Relaxed structures: Ca2Hf3O8

In Ca2Hf3O8, a fraction x of the Ca atoms was replaced by Sr. Every composition used one cell of 13 atoms with 2 of these sites, and the atoms and the lattice relaxed.

SrCaHf3O8 (Cm), relaxed in PBEsol:
{"group": "Cm", "cell": {"a": 11.476, "b": 6.467, "c": 5.397, "beta": 110.74}, "sites": [["Ca", "2a", 0.2226, 0.5, 0.1578], ["Hf", "2a", 0.4994, 0.5, 0.9987], ["Hf", "4b", 0.0015, 0.2632, 0.4991], ["O", "2a", 0.0998, 0, 0.4098], ["O", "2a", 0.1044, 0.5, 0.4334], ["O", "2a", 0.396, 0, 0.5448], ["O", "2a", 0.401, 0.5, 0.5903], ["O", "4b", 0.1052, 0.2249, 0.8986], ["O", "4b", 0.3906, 0.289, 0.1104], ["Sr", "2a", 0.2823, 0, 0.8491]]}
